Relaxed structures: R-3m NaYS2(0001) on F-43m GaAs(111)A

4 cells of NaYS2(0001) on 4 of GaAs(111)A, with [11-20] along [10-1]; the film is strained by +0.9% and +0.9% in the plane and −0.7% along its normal. The learned potential PET-MAD placed the film on the substrate, for up to three pairs of terminations. DFT then relaxed up to 6 Å on each side of the interface, with the rest of the substrate held and the rest of the film rigid, and the same atoms of each slab alone.

The interface (28 As, 28 Ga, 12 Na, 24 S and 12 Y atoms), relaxed in r2SCAN+rVV10:
104
Lattice="7.9899 0 0 3.9949 6.9194 0 0 0 56" pbc="T T F"
Ga 7.988 0.003 7.234
As 3.997 2.302 8.099
As 7.989 2.205 8.524
As 5.909 5.815 8.513
As 10.079 5.814 8.519
Ga 3.997 0.145 9.181
Ga 2.13 3.381 9.176
Ga 5.86 3.387 9.18
Ga 4.004 6.919 9.742
As 5.996 3.461 11.709
As 9.984 3.462 11.706
As 7.991 6.913 11.708
As 3.994 6.918 12.044
Ga 1.998 1.153 12.598
Ga 5.992 1.153 12.598
Ga 3.995 4.613 12.598
Ga 7.99 4.613 12.598
As 1.998 1.153 15.044
As 5.992 1.153 15.044
As 3.995 4.613 15.044
As 7.99 4.613 15.044
Ga 3.995 2.307 15.859
Ga 7.99 2.307 15.859
Ga 5.992 5.766 15.859
Ga 9.987 5.766 15.859
As 3.995 2.307 18.306
As 7.99 2.307 18.306
As 5.992 5.766 18.306
As 9.987 5.766 18.306
Ga 0 0 19.121
Ga 3.995 0 19.121
Ga 1.998 3.46 19.121
Ga 5.992 3.46 19.121
As 0 0 21.568
As 3.995 0 21.568
As 1.998 3.46 21.568
As 5.992 3.46 21.568
Ga 1.998 1.153 22.383
Ga 5.992 1.153 22.383
Ga 3.995 4.613 22.383
Ga 7.99 4.613 22.383
As 1.986 1.156 24.833
As 6.004 1.156 24.833
As 3.995 4.6 24.811
As 7.994 4.613 24.825
Ga 3.995 2.299 25.639
Ga 5.986 5.756 25.628
Ga 9.999 5.76 25.637
Ga 7.988 2.324 25.687
As 7.978 2.218 28.139
As 3.99 2.273 28.127
As 5.706 5.886 28.069
As 10.292 5.896 28.078
Ga 7.995 6.626 28.255
Ga 6.069 3.607 28.642
Ga 9.899 3.607 28.637
Na 1.829 0.976 29.98
Na 6.142 0.981 29.991
S 1.969 3.397 31.315
S 6.009 3.4 31.312
S 7.983 6.829 31.383
S 3.988 6.815 31.546
Y 3.988 2.245 32.82
Y 7.984 2.236 32.898
Y 5.994 5.675 32.887
Y 9.975 5.674 32.886
S 2.017 1.095 34.363
S 5.961 1.095 34.362
S 3.99 4.508 34.376
S 7.984 4.529 34.4
Na 1.992 3.383 36.133
Na 5.986 3.383 36.133
Na 3.989 6.843 36.133
Na 7.984 6.843 36.133
S 3.989 2.228 37.889
S 7.984 2.228 37.889
S 5.987 5.688 37.889
S 9.982 5.688 37.889
Y 1.993 1.077 39.389
Y 5.988 1.077 39.389
Y 3.99 4.537 39.389
Y 7.985 4.537 39.389
S 1.992 3.383 40.89
S 5.987 3.383 40.89
S 3.989 6.843 40.89
S 7.984 6.843 40.89
Na 3.989 2.23 42.645
Na 7.984 2.23 42.645
Na 5.987 5.69 42.645
Na 9.981 5.69 42.645
S 1.991 1.105 44.417
S 5.986 1.105 44.417
S 3.988 4.509 44.417
S 7.983 4.509 44.417
Y 1.991 3.407 45.948
Y 5.986 3.407 45.948
Y 3.989 6.818 45.874
Y 7.984 6.818 45.874
S 3.988 2.208 47.446
S 7.983 2.208 47.446
S 5.987 5.707 47.377
S 9.982 5.707 47.377
Na 1.992 1.043 48.779
Na 5.987 1.043 48.779

The strained slab of R-3m NaYS2(0001) alone (12 Na, 24 S and 12 Y atoms), relaxed in r2SCAN+rVV10:
48
Lattice="7.9899 0 0 3.9949 6.9194 0 0 0 32" pbc="T T F"
Na 1.987 1.111 6.614
Na 5.982 1.111 6.614
S 3.984 6.859 7.941
S 7.979 6.859 7.941
S 1.986 3.367 8.007
S 5.981 3.367 8.007
Y 5.982 5.66 9.443
Y 9.977 5.66 9.443
Y 3.984 2.253 9.508
Y 7.979 2.253 9.509
S 1.987 1.049 10.977
S 5.982 1.049 10.977
S 3.985 4.561 10.972
S 7.98 4.561 10.973
Na 1.987 3.382 12.741
Na 5.982 3.382 12.741
Na 3.985 6.841 12.741
Na 7.98 6.841 12.741
S 3.985 2.227 14.497
S 7.98 2.227 14.497
S 5.982 5.687 14.497
S 9.977 5.687 14.497
Y 1.988 1.075 15.998
Y 5.983 1.075 15.998
Y 3.986 4.535 15.998
Y 7.981 4.535 15.998
S 1.988 3.382 17.498
S 5.983 3.382 17.498
S 3.985 6.842 17.498
S 7.98 6.842 17.498
Na 3.985 2.228 19.254
Na 7.98 2.228 19.254
Na 5.982 5.688 19.254
Na 9.977 5.688 19.254
S 1.987 1.103 21.026
S 5.982 1.103 21.026
S 3.984 4.507 21.025
S 7.979 4.507 21.025
Y 3.984 6.817 22.482
Y 7.979 6.817 22.482
Y 1.987 3.406 22.556
Y 5.982 3.406 22.556
S 5.983 5.706 23.985
S 9.978 5.706 23.985
S 3.984 2.207 24.054
S 7.979 2.207 24.054
Na 1.987 1.041 25.388
Na 5.982 1.041 25.388

The interface (28 As, 28 Ga, 12 Na, 24 S and 12 Y atoms), relaxed in r2SCAN+rVV10:
104
Lattice="7.9899 0 0 3.9949 6.9194 0 0 0 56" pbc="T T F"
As 4.051 2.331 7.034
As 7.944 2.33 7.036
As 5.997 5.704 7.031
Ga 0.418 0.232 8.133
Ga 3.59 0.231 8.13
Ga 2.004 2.982 8.13
Ga 5.997 3.459 8.111
As 9.989 3.481 10.539
As 8.008 6.909 10.543
As 11.969 6.908 10.542
As 5.994 3.458 10.565
Ga 1.998 1.155 11.367
Ga 5.993 1.17 11.363
Ga 4.011 4.605 11.364
Ga 7.975 4.605 11.363
As 1.998 1.153 13.821
As 5.992 1.153 13.821
As 3.995 4.613 13.821
As 7.99 4.613 13.821
Ga 3.995 2.307 14.636
Ga 7.99 2.307 14.636
Ga 5.992 5.766 14.636
Ga 9.987 5.766 14.636
As 3.995 2.307 17.083
As 7.99 2.307 17.083
As 5.992 5.766 17.083
As 9.987 5.766 17.083
Ga 0 0 17.898
Ga 3.995 0 17.898
Ga 1.998 3.46 17.898
Ga 5.992 3.46 17.898
As 0 0 20.345
As 3.995 0 20.345
As 1.998 3.46 20.345
As 5.992 3.46 20.345
Ga 1.998 1.153 21.16
Ga 5.992 1.153 21.16
Ga 3.995 4.613 21.16
Ga 7.99 4.613 21.16
As 1.998 1.153 23.606
As 5.992 1.153 23.606
As 3.995 4.613 23.606
As 7.99 4.613 23.606
Ga 7.992 2.304 24.32
Ga 3.998 2.312 24.447
Ga 5.986 5.765 24.445
Ga 10.002 5.756 24.494
As 7.671 2.531 26.678
As 4.074 2.362 26.907
As 5.899 5.647 26.917
As 10.068 5.699 27.084
Ga 7.931 6.908 27.091
Ga 8.136 0.313 27.525
Ga 1.867 3.131 27.605
Ga 5.962 3.359 28.536
As 8.57 1.983 29.456
Na 5.629 5.964 30.038
Na 9.66 6.067 30.048
S 1.598 1.417 31.577
S 5.6 1.394 31.637
S 3.597 4.921 31.598
S 7.634 4.933 31.595
Y 5.608 3.718 33.023
Y 3.651 0.275 33.12
Y 7.564 0.279 33.133
Y 9.601 3.768 33.083
S 3.595 2.602 34.566
S 7.605 2.609 34.578
S 5.606 6.047 34.57
S 9.592 6.032 34.632
Na 1.607 1.438 36.355
Na 5.602 1.438 36.355
Na 3.604 4.897 36.355
Na 7.599 4.897 36.355
S 3.604 0.283 38.11
S 7.599 0.283 38.11
S 5.602 3.743 38.11
S 9.597 3.743 38.11
Y 3.605 2.591 39.611
Y 7.6 2.591 39.611
Y 5.603 6.051 39.611
Y 9.598 6.051 39.611
S 1.607 1.438 41.111
S 5.602 1.438 41.111
S 3.604 4.898 41.111
S 7.6 4.898 41.111
Na 3.604 0.284 42.867
Na 7.599 0.284 42.867
Na 5.602 3.744 42.867
Na 9.597 3.744 42.867
S 3.604 2.563 44.639
S 7.598 2.563 44.639
S 5.601 6.079 44.639
S 9.596 6.079 44.639
Y 3.604 4.872 46.096
Y 7.599 4.872 46.096
Y 1.606 1.462 46.17
Y 5.601 1.462 46.17
S 5.603 3.762 47.599
S 9.598 3.762 47.599
S 3.604 0.263 47.667
S 7.599 0.263 47.667
Na 5.602 6.017 49.001
Na 9.597 6.017 49.001
